Relaxed structures from a DFT study of an O vacancy near the interface of amorphous HfO2 on amorphous InGaZnO4

They can include metastable forms and reference structures, such as a clean host or a free molecule. Learned potentials proposed many of the starting structures, and made any amorphous part.

A periodic cell (Ga20Hf40In20O159Zn20, charge +1, net moment 1 μB), relaxed in r2SCAN:
259
Lattice="11 0 0 0 11 0 0 0 26.3517" pbc="T T T"
O 7.864 1.039 0.052
O 6.053 8.398 0.099
In 1.715 9.312 0.248
O 4.384 5.703 0.434
O 5.167 0.087 0.464
Ga 0.868 4.34 0.72
O 3.436 8.267 0.667
In 9.514 2.172 0.886
O 10.374 5.601 0.898
Zn 5.223 2.024 0.993
O 0.2 7.967 1.126
O 7.619 9.78 1.531
Zn 6.973 7.511 1.6
O 7.176 5.438 1.687
In 4.832 9.575 1.826
In 1.872 1.049 1.917
In 9.687 9.569 1.866
O 0.732 10.302 1.857
O 0.745 2.85 1.99
O 1.839 5.375 1.985
Zn 7.255 0.6 2.066
O 3.651 2.161 2.199
Ga 8.987 5.519 2.243
In 3.63 6.607 2.197
O 6.612 2.433 2.347
O 8.778 7.465 2.315
Ga 0.643 6.774 2.482
O 9.239 0.868 2.647
O 9.212 3.67 2.648
O 5.348 7.755 2.783
O 3.191 10.453 2.837
Zn 2.94 3.783 2.898
Zn 6.162 4.221 2.872
O 1.976 7.837 3.137
O 5.837 10.87 3.405
O 4.495 4.902 3.469
Ga 1.607 9.626 3.585
Zn 4.219 0.947 3.719
O 10.449 5.938 3.653
Zn 8.121 2.459 3.841
In 0.085 3.847 3.798
O 10.313 9.303 3.937
O 1.208 0.626 4.103
O 7.644 5.996 4.533
In 9.1 7.617 4.522
In 10.171 0.39 4.594
O 1.98 3.998 4.585
In 5.769 7.185 4.752
Ga 6.816 10.391 4.86
O 6.756 3.261 5.042
O 3.657 6.834 4.975
O 7.263 8.659 5.004
O 8.149 0.689 5.243
O 10.17 2.633 5.199
O 3.716 1.736 5.401
O 2.052 9.453 5.452
In 3.618 4.816 5.561
Ga 7.24 4.81 5.88
In 2 0.636 6.102
Zn 5.402 2.174 6.073
Ga 2.977 8.025 6.148
O 5.952 0.104 6.348
O 5.613 5.592 6.324
O 9.88 7.543 6.486
O 10.932 10.759 6.504
O 4.729 8.487 6.746
Zn 0.363 8.822 6.748
Ga 10.597 3.056 6.941
Ga 7.709 1.009 7.093
O 0.055 4.772 7.376
O 8.311 4.909 7.388
O 1.777 7.458 7.408
Ga 4.856 10.159 7.494
O 0.955 1.926 7.625
O 3.229 4.515 7.586
Ga 9.749 6.096 7.563
O 6.427 2.27 7.722
Zn 5.514 6.952 7.717
O 3.13 10.767 7.745
O 9.153 2.205 7.805
Zn 1.692 5.636 8.089
O 8.424 10.615 8.072
In 10.363 0.404 8.448
O 7.166 7.239 8.693
O 0.586 9.564 8.843
In 7.739 3.538 8.93
O 5.739 10.408 9.073
Zn 1.964 2.316 9.178
O 4.428 6.485 9.245
In 7.544 9.174 9.224
Ga 4.121 4.558 9.274
O 10.308 6.612 9.308
Ga 2.359 10.038 9.283
Zn 5.459 1.424 9.433
O 3.876 2.688 9.551
O 6.026 4.549 9.995
Ga 10.923 8.285 10
O 2.334 5.421 10.11
O 3.598 8.931 10.056
O 2.078 0.482 10.34
O 7.092 2.082 10.305
O 9.979 0.898 10.424
In 6.21 6.623 10.53
O 9.261 8.901 10.525
Ga 3.106 7.152 10.566
O 8.767 4.154 10.765
O 1.24 2.789 10.935
Ga 9.562 5.819 10.853
O 1.359 7.917 11.106
O 6.493 8.71 11.069
Ga 4.935 9.838 11.095
O 5.03 0.671 11.283
In 8.173 0.732 11.362
Zn 0.545 0.615 11.553
In 3.357 1.842 11.57
Ga 1.658 4.425 11.635
Zn 6.777 3.465 11.741
O 10.933 5.223 11.95
O 4.495 6.729 11.891
O 3.453 3.925 12.08
In 9.815 3.268 12.513
In 8.801 8.649 12.546
O 0.055 9.869 12.544
O 4.383 9.421 12.822
O 7.934 2.204 12.919
Ga 4.411 5.2 12.903
Ga 1.045 8.323 12.988
O 7.908 10.536 12.989
O 10.806 1.578 13.19
O 6.082 4.466 13.193
O 2.648 1.002 13.339
O 2.019 6.689 13.433
O 10.382 7.482 13.482
Zn 5.718 8.284 13.49
O 1.248 3.944 13.598
O 7.441 7.551 13.607
Zn 10.371 10.792 14.026
Zn 3.39 10.34 14.139
O 9.564 4.48 14.171
Hf 0.223 5.706 14.173
Hf 1.456 2.155 14.459
Hf 7.403 0.998 14.62
O 1.913 8.891 14.676
O 4.238 5.496 14.756
O 5.689 2.293 15.077
Zn 8.344 6.998 15.203
Hf 3.036 7.147 15.226
Hf 5.785 4.303 15.32
O 4.821 8.192 15.29
O 8.971 10.902 15.349
O 0.682 0.303 15.519
O 6.083 10.845 15.706
O 8.414 2.364 15.759
O 1.577 5.749 15.822
O 2.874 2.625 15.856
O 7.366 5.369 15.87
O 0.118 2.747 15.969
O 10.051 6.155 15.96
O 3.381 10.741 16.047
Hf 9.247 4.21 16.239
Hf 4.539 1.307 16.508
Hf 9.996 1.135 16.59
O 7.721 8.267 16.615
Hf 1.403 9.758 16.684
Hf 5.894 9.061 16.765
O 2.511 7.878 17.105
O 10.89 8.31 17.122
O 5.411 4.201 17.305
Hf 1.772 3.345 17.496
Hf 0.647 6.468 17.508
O 10.905 4.387 17.599
O 5.266 7.373 17.86
O 10.474 10.614 17.853
O 5.837 1.425 18.035
O 8.339 4.51 18.018
Hf 9.101 8.789 18.128
Hf 6.737 5.935 18.161
O 9.36 1.999 18.304
O 3.457 2.252 18.262
O 2.275 10.284 18.342
O 2.129 5.149 18.546
O 5.124 9.873 18.522
O 7.958 10.386 18.561
O 1.017 2.022 18.715
O 8.136 7.168 19.034
Hf 3.584 8.481 19.01
Hf 5.2 3.162 19.151
Hf 9.871 3.807 19.319
O 10.602 6.081 19.322
O 1.652 7.743 19.609
Hf 9.666 0.462 19.655
Hf 2.554 0.834 19.691
O 5.859 5.175 19.717
Hf 6.31 0.227 19.762
O 9.983 8.832 19.979
O 6.831 2.44 20.157
O 4.542 1.243 20.368
Hf 1.415 5.754 20.4
O 0.497 0.135 20.599
O 8.651 4.786 20.555
O 4.263 7.518 20.612
O 3.004 9.875 20.592
O 0.465 4.032 20.747
O 9.683 2.229 20.778
O 4.129 3.799 20.79
O 8.116 0.155 20.925
Hf 9.264 6.721 20.876
Hf 0.801 9.092 21.025
O 2.26 1.955 21.405
O 5.976 9.907 21.434
Hf 4.67 5.672 21.617
Hf 7.534 3.507 21.709
O 0.18 7.011 21.73
O 7.867 7.815 21.803
Hf 0.38 2.241 21.895
O 2.557 5.926 22.015
Hf 4.117 2.309 22.33
O 6.525 5.172 22.283
Hf 4.179 9.207 22.261
Hf 7.902 9.758 22.39
O 2.076 8.676 22.589
O 10.064 9.525 22.56
O 4.021 0.195 22.835
O 6.153 2.396 22.857
O 8.986 5.691 22.863
O 5.082 7.368 23.072
O 4.153 4.267 23.219
O 8.69 2.914 23.26
O 0.594 0.807 23.452
O 0.401 3.396 23.528
Hf 7.259 6.707 23.541
Hf 1.525 6.96 23.476
O 8.508 0.102 24.003
O 7.267 8.738 24.103
O 3.249 2.094 24.291
Hf 9.678 4.427 24.349
Hf 10.388 10.407 24.37
O 3.956 9.245 24.498
O 6.109 0.29 24.562
Hf 7.287 1.991 24.581
O 0.096 6.013 24.617
O 2.95 6.329 24.708
Hf 4.11 0.221 24.872
O 5.896 5.833 24.872
O 0.61 8.616 24.884
Hf 1.19 2.05 25.013
Hf 3.999 4.339 25.191
O 8.483 6.314 25.27
Hf 4.586 7.407 25.314
O 8.238 3.585 25.629
O 5.565 3.047 25.712
Hf 7.267 10.014 25.783
O 10.774 0.801 25.916
O 10.739 3.345 25.924
Hf 10.144 7.266 25.876
O 9.293 9.241 25.903
O 2.26 3.673 26.018
O 2.365 0.374 26.113
Zn 6.877 4.85 26.231

A periodic cell (Ga20Hf40In20O159Zn20, charge +2), relaxed in r2SCAN:
259
Lattice="11 0 0 0 11 0 0 0 26.3517" pbc="T T T"
O 7.856 1.043 0.061
O 6.048 8.411 0.102
In 1.714 9.319 0.244
O 4.39 5.715 0.446
O 5.168 0.087 0.471
Ga 0.863 4.365 0.707
O 3.43 8.275 0.684
In 9.5 2.184 0.878
O 10.363 5.61 0.889
Zn 5.208 2.024 0.981
O 0.2 7.974 1.131
O 7.615 9.786 1.542
Zn 6.967 7.528 1.595
O 7.185 5.458 1.659
In 4.816 9.584 1.84
In 1.866 1.057 1.904
In 9.682 9.58 1.855
O 0.722 10.315 1.85
O 0.767 2.879 1.994
O 1.835 5.405 1.968
Zn 7.24 0.604 2.065
O 3.644 2.16 2.192
Ga 8.989 5.526 2.229
In 3.628 6.618 2.209
O 6.593 2.436 2.348
O 8.774 7.472 2.31
Ga 0.64 6.788 2.491
O 9.2 3.677 2.646
O 9.216 0.903 2.666
Zn 2.879 3.787 2.836
Zn 6.138 4.239 2.76
O 5.351 7.764 2.791
O 3.175 10.466 2.85
O 1.963 7.847 3.17
O 4.482 4.853 3.412
O 5.827 10.882 3.417
O 10.439 5.941 3.648
Ga 1.57 9.645 3.57
Zn 4.211 0.971 3.718
Zn 8.077 2.476 3.819
In 0.064 3.845 3.792
O 10.307 9.32 3.926
O 1.188 0.648 4.105
O 7.62 5.996 4.536
In 9.086 7.625 4.491
In 10.153 0.407 4.595
O 1.96 4.015 4.566
In 5.784 7.187 4.758
O 3.684 6.773 4.915
Ga 6.806 10.391 4.864
O 7.264 8.663 5.021
O 6.767 3.222 5.094
O 10.188 2.668 5.241
O 8.144 0.667 5.272
O 3.721 1.756 5.411
O 2.022 9.458 5.435
In 3.682 4.721 5.463
Ga 7.234 4.798 5.879
Ga 2.941 7.988 6.016
In 1.992 0.643 6.089
Zn 5.417 2.144 6.109
O 5.591 5.548 6.342
O 5.934 0.083 6.368
O 9.903 7.522 6.431
O 10.913 10.748 6.5
O 4.67 8.456 6.702
Zn 0.366 8.81 6.721
Ga 10.613 3.041 6.983
Ga 7.711 0.981 7.108
O 8.349 4.906 7.348
O 1.783 7.381 7.297
O 3.291 4.318 7.498
Ga 9.758 6.11 7.527
Ga 4.811 10.121 7.468
O 0.971 1.901 7.642
O 0.041 4.714 7.67
Zn 5.31 6.908 7.712
O 3.092 10.738 7.737
O 9.166 2.151 7.797
O 6.452 2.251 7.775
Zn 1.858 5.573 7.943
O 8.371 10.597 8.156
In 10.347 0.36 8.437
O 6.937 7.233 8.696
O 0.547 9.514 8.829
In 7.877 3.538 8.948
Ga 4.372 4.335 9.05
O 5.663 10.331 9.076
Zn 2.029 2.246 9.162
O 4.15 6.24 9.21
O 10.203 6.727 9.26
In 7.467 9.12 9.263
Ga 2.326 9.972 9.259
Zn 5.55 1.33 9.429
O 3.952 2.587 9.521
O 6.118 4.562 9.894
Ga 10.799 8.332 10.044
O 3.533 8.803 10.011
O 1.734 5.445 10.056
Ga 10.776 5.246 10.194
O 2.11 0.404 10.354
O 10.003 0.849 10.415
O 7.116 2.141 10.361
O 9.358 4.055 10.392
In 5.965 6.621 10.479
Ga 2.87 7.054 10.535
O 9.152 8.917 10.595
O 1.347 2.721 10.949
O 1.245 7.945 11.136
O 6.378 8.617 11.09
Ga 4.85 9.76 11.083
O 5.074 0.603 11.283
In 8.214 0.734 11.367
Zn 0.566 0.684 11.553
In 3.398 1.765 11.56
Zn 6.576 3.326 11.804
Ga 1.739 4.279 11.83
O 4.285 6.672 11.798
O 3.561 3.924 11.953
O 0.044 5.147 12.034
In 9.733 3.355 12.463
O 10.994 9.886 12.572
In 8.89 8.729 12.657
O 4.342 9.392 12.834
O 7.929 2.246 12.906
Ga 4.37 5.232 12.92
Ga 1.035 8.349 13.031
O 7.827 10.565 12.987
O 6.063 4.517 13.14
O 10.818 1.677 13.165
O 2.659 1.007 13.345
O 2.037 6.722 13.455
O 10.408 7.48 13.532
Zn 5.809 8.447 13.538
O 7.485 7.621 13.636
O 1.429 3.959 13.711
Zn 10.399 10.902 14.031
O 9.618 4.478 14.185
Hf 0.261 5.716 14.205
Zn 3.397 10.344 14.169
Hf 1.474 2.138 14.508
Hf 7.393 1.014 14.631
O 1.91 8.923 14.692
O 4.25 5.528 14.755
O 5.684 2.32 15.06
Zn 8.37 7.011 15.224
Hf 3.057 7.195 15.244
Hf 5.789 4.324 15.34
O 4.843 8.241 15.303
O 8.973 10.924 15.329
O 0.68 0.319 15.53
O 6.089 10.865 15.71
O 8.406 2.381 15.765
O 7.386 5.37 15.843
O 1.604 5.79 15.846
O 2.885 2.632 15.888
O 0.117 2.753 15.988
O 10.07 6.16 15.976
O 3.378 10.773 16.064
Hf 9.262 4.219 16.25
Hf 4.543 1.329 16.522
Hf 9.982 1.151 16.604
O 7.734 8.271 16.633
Hf 1.391 9.775 16.716
Hf 5.915 9.079 16.802
O 2.523 7.918 17.118
O 10.893 8.322 17.14
O 5.413 4.214 17.299
Hf 1.78 3.361 17.528
Hf 0.657 6.484 17.532
O 10.917 4.402 17.613
O 5.278 7.389 17.862
O 10.48 10.63 17.857
O 5.842 1.443 18.042
O 8.344 4.533 18.017
Hf 9.106 8.8 18.149
Hf 6.751 5.956 18.181
O 9.359 2.016 18.312
O 3.463 2.269 18.283
O 2.272 10.308 18.36
O 5.125 9.892 18.54
O 2.138 5.166 18.567
O 7.955 10.398 18.557
O 1.02 2.042 18.742
Hf 3.582 8.503 19.028
O 8.137 7.186 19.056
Hf 5.205 3.177 19.167
Hf 9.876 3.824 19.332
O 10.601 6.096 19.335
O 1.649 7.758 19.614
Hf 9.672 0.477 19.669
Hf 2.561 0.852 19.712
O 5.86 5.188 19.719
Hf 6.314 0.244 19.777
O 9.986 8.86 19.992
O 6.836 2.454 20.165
O 4.55 1.259 20.382
Hf 1.417 5.771 20.419
O 0.5 0.153 20.615
O 8.646 4.8 20.556
O 4.264 7.53 20.62
O 3.006 9.889 20.603
O 9.685 2.244 20.784
O 4.136 3.813 20.802
O 0.463 4.05 20.76
O 8.121 0.167 20.928
Hf 9.267 6.729 20.896
Hf 0.8 9.11 21.041
O 2.265 1.974 21.421
O 5.979 9.922 21.444
Hf 4.669 5.686 21.629
Hf 7.537 3.521 21.718
O 0.183 7.028 21.743
O 7.868 7.829 21.811
Hf 0.382 2.254 21.905
O 2.559 5.941 22.03
Hf 4.121 2.325 22.344
O 6.526 5.186 22.288
Hf 4.18 9.219 22.273
Hf 7.901 9.77 22.397
O 2.08 8.69 22.599
O 10.066 9.54 22.569
O 4.021 0.207 22.844
O 6.159 2.408 22.864
O 8.989 5.702 22.864
O 5.082 7.383 23.081
O 4.155 4.281 23.229
O 8.696 2.926 23.263
O 0.594 0.821 23.462
O 0.407 3.411 23.535
Hf 7.256 6.722 23.545
Hf 1.526 6.976 23.49
O 8.507 0.122 24.008
O 7.27 8.752 24.11
O 3.252 2.106 24.303
Hf 9.684 4.435 24.351
Hf 10.386 10.423 24.377
O 3.949 9.254 24.511
O 6.107 0.299 24.567
Hf 7.292 1.992 24.58
O 0.096 6.024 24.623
O 2.948 6.34 24.722
Hf 4.108 0.231 24.877
O 5.89 5.845 24.873
O 0.605 8.628 24.888
Hf 1.193 2.063 25.019
Hf 4.004 4.352 25.2
O 8.479 6.322 25.269
Hf 4.583 7.417 25.325
O 8.249 3.583 25.635
O 5.569 3.059 25.718
Hf 7.258 10.023 25.79
O 10.771 0.816 25.928
O 10.741 3.355 25.928
Hf 10.139 7.277 25.878
O 9.29 9.255 25.912
O 2.262 3.687 26.025
O 2.362 0.381 26.117
Zn 6.895 4.864 26.204

A periodic cell (Ga20Hf40In20O159Zn20), relaxed in r2SCAN:
259
Lattice="11 0 0 0 11 0 0 0 26.3517" pbc="T T T"
O 7.871 1.046 0.058
O 6.055 8.399 0.111
In 1.722 9.316 0.245
O 4.38 5.713 0.44
O 5.173 0.091 0.467
Ga 0.877 4.343 0.722
O 3.44 8.27 0.673
In 9.526 2.173 0.893
O 10.382 5.605 0.897
Zn 5.234 2.031 1.002
O 0.206 7.971 1.124
O 7.625 9.787 1.536
Zn 6.98 7.513 1.612
O 7.181 5.437 1.704
In 4.84 9.576 1.827
In 1.879 1.052 1.916
In 9.694 9.572 1.87
O 0.742 10.305 1.854
O 0.753 2.854 1.992
O 1.846 5.375 1.992
Zn 7.268 0.61 2.072
O 3.657 2.165 2.202
Ga 8.997 5.527 2.247
In 3.643 6.608 2.216
O 8.788 7.472 2.319
O 6.625 2.439 2.354
Ga 0.653 6.778 2.478
O 9.257 0.865 2.645
O 9.225 3.675 2.65
O 5.36 7.763 2.797
O 3.198 10.457 2.837
Zn 2.955 3.782 2.918
Zn 6.189 4.223 2.925
O 1.983 7.84 3.134
O 5.843 10.877 3.4
O 4.501 4.903 3.478
O 10.46 5.944 3.65
Ga 1.611 9.629 3.587
Zn 4.225 0.947 3.721
In 0.103 3.86 3.799
Zn 8.141 2.47 3.855
O 10.331 9.312 3.938
O 1.219 0.642 4.099
O 7.66 6.018 4.547
In 9.124 7.622 4.538
In 10.186 0.399 4.603
O 1.993 4.018 4.6
In 5.787 7.22 4.778
Ga 6.831 10.412 4.854
O 6.758 3.309 5.021
O 3.67 6.855 4.964
O 7.293 8.686 4.996
O 8.159 0.72 5.229
O 10.186 2.654 5.201
O 3.73 1.752 5.394
O 2.066 9.465 5.445
In 3.637 4.846 5.574
Ga 7.256 4.839 5.904
In 2.01 0.654 6.101
Zn 5.417 2.197 6.064
Ga 2.994 8.043 6.146
O 5.961 0.124 6.334
O 5.632 5.633 6.336
O 9.912 7.543 6.493
O 10.957 10.774 6.508
O 4.751 8.502 6.735
Zn 0.379 8.83 6.784
Ga 10.62 3.092 6.944
Ga 7.723 1.022 7.09
O 0.069 4.804 7.403
O 8.334 4.906 7.4
O 1.814 7.475 7.419
Ga 4.86 10.181 7.484
O 0.982 1.96 7.615
O 3.277 4.566 7.603
Ga 9.745 6.129 7.622
O 6.451 2.297 7.699
O 3.127 10.77 7.727
O 9.185 2.205 7.784
Zn 5.554 6.992 7.754
O 8.457 10.63 8.045
Zn 1.711 5.654 8.116
In 10.389 0.423 8.458
O 7.232 7.298 8.642
In 7.794 3.496 8.939
O 0.585 9.564 8.852
O 5.741 10.463 9.047
Zn 1.967 2.355 9.185
In 7.558 9.222 9.221
Ga 4.204 4.582 9.281
O 4.572 6.482 9.32
Ga 2.356 10.047 9.275
Zn 5.472 1.452 9.444
O 10.263 6.639 9.358
O 3.886 2.723 9.56
O 6.084 4.479 10.022
Ga 10.914 8.285 10.038
O 3.637 8.955 9.997
O 2.401 5.468 10.11
O 2.095 0.522 10.306
O 7.177 1.952 10.261
O 10.062 0.961 10.432
In 6.477 6.595 10.589
Ga 3.202 7.187 10.553
O 9.286 9.027 10.565
O 8.84 4.049 10.731
O 1.239 2.857 10.94
Ga 9.348 5.866 10.912
O 6.506 8.809 11.044
O 1.412 7.941 11.084
Ga 4.94 9.891 11.069
O 5.02 0.72 11.295
In 8.275 0.645 11.378
Zn 0.603 0.55 11.574
In 3.346 1.883 11.573
Ga 1.648 4.517 11.609
Zn 6.854 3.355 11.702
O 10.895 5.27 11.9
O 4.575 6.755 11.911
O 3.425 3.953 12.141
In 9.961 3.231 12.371
In 8.684 8.509 12.528
O 0.187 9.903 12.57
O 4.275 9.444 12.757
O 7.942 2.13 12.911
Ga 4.485 5.198 12.865
Ga 1.05 8.311 12.959
O 8.042 10.467 13.04
O 10.784 1.532 13.196
O 6.187 4.471 13.171
O 2.629 1.012 13.323
O 1.984 6.66 13.429
O 7.207 7.375 13.37
O 10.369 7.492 13.421
Zn 5.493 8.151 13.376
O 1.11 3.909 13.574
Zn 7.78 5.667 13.838
O 9.374 4.543 14.003
Zn 10.291 10.726 13.998
Hf 0.19 5.71 14.135
Zn 3.317 10.324 14.126
Hf 1.419 2.124 14.459
Hf 7.421 0.966 14.628
O 4.233 5.47 14.702
O 1.877 8.848 14.698
O 5.643 2.232 15.076
Hf 2.993 7.112 15.234
O 4.772 8.139 15.242
Hf 5.635 4.204 15.41
O 8.966 10.867 15.401
O 0.678 0.303 15.522
O 8.417 2.335 15.748
O 7.31 5.191 15.732
O 6.086 10.813 15.721
O 2.873 2.596 15.846
O 1.632 5.657 15.813
O 0.08 2.772 15.935
O 10.173 5.991 15.927
O 3.368 10.684 16.044
Hf 9.204 4.222 16.226
Hf 4.524 1.23 16.529
Hf 10.002 1.132 16.592
Hf 5.826 9.015 16.736
Hf 1.336 9.717 16.697
O 7.543 8.107 16.838
O 2.437 7.845 17.106
O 10.827 8.248 17.114
O 5.345 4.233 17.34
Hf 0.604 6.395 17.444
Hf 1.766 3.324 17.488
O 10.888 4.316 17.655
O 10.479 10.581 17.834
O 5.112 7.373 17.883
O 5.849 1.44 18.038
O 8.308 4.574 17.978
Hf 6.737 6.058 18.141
Hf 9.045 8.753 18.106
O 9.337 1.973 18.311
O 3.462 2.242 18.265
O 2.26 10.25 18.338
O 2.114 5.125 18.547
O 5.108 9.89 18.509
O 7.973 10.397 18.571
O 1.02 1.953 18.659
Hf 3.557 8.476 19.002
O 8.113 7.169 19.142
Hf 5.208 3.179 19.161
Hf 9.832 3.776 19.323
O 10.589 6.098 19.314
Hf 6.309 0.222 19.747
Hf 9.662 0.415 19.65
Hf 2.554 0.816 19.685
O 5.849 5.25 19.691
O 1.664 7.749 19.66
O 9.972 8.87 19.97
O 6.842 2.477 20.163
O 4.556 1.252 20.371
Hf 1.389 5.75 20.374
O 0.506 0.137 20.607
O 8.636 4.779 20.553
O 4.266 7.561 20.639
O 3 9.896 20.602
O 0.44 4.014 20.724
O 9.686 2.196 20.777
O 4.153 3.811 20.791
O 8.105 0.156 20.931
Hf 9.256 6.707 20.891
Hf 0.79 9.092 21.026
O 2.265 1.97 21.383
O 5.976 9.903 21.436
Hf 4.67 5.699 21.596
Hf 7.529 3.522 21.732
O 0.165 7.008 21.74
O 7.884 7.816 21.84
Hf 0.38 2.225 21.883
O 2.548 5.919 21.989
Hf 4.118 2.314 22.325
O 6.513 5.186 22.283
Hf 4.178 9.207 22.253
Hf 7.895 9.764 22.398
O 2.075 8.672 22.593
O 10.06 9.534 22.567
O 4.024 0.204 22.837
O 6.151 2.404 22.871
O 8.965 5.657 22.868
O 5.082 7.37 23.084
O 4.149 4.274 23.215
O 8.694 2.901 23.268
O 0.605 0.803 23.453
O 0.397 3.389 23.521
Hf 1.529 6.951 23.457
Hf 7.251 6.711 23.556
O 8.508 0.105 24.013
O 7.254 8.745 24.116
O 3.251 2.101 24.291
Hf 9.682 4.421 24.352
Hf 10.392 10.408 24.372
O 3.956 9.251 24.507
O 6.112 0.295 24.566
Hf 7.293 1.991 24.587
O 0.095 6.014 24.608
O 2.953 6.331 24.702
Hf 4.114 0.227 24.87
O 5.893 5.829 24.885
O 0.61 8.622 24.886
Hf 1.193 2.055 25.008
Hf 4.003 4.345 25.183
O 8.484 6.332 25.272
Hf 4.582 7.411 25.323
O 8.237 3.595 25.63
O 5.566 3.054 25.722
Hf 7.268 10.017 25.791
O 10.778 0.806 25.916
O 10.744 3.348 25.928
Hf 10.15 7.27 25.873
O 9.295 9.245 25.906
O 2.261 3.68 26.012
O 2.37 0.381 26.114
Zn 6.866 4.843 26.253
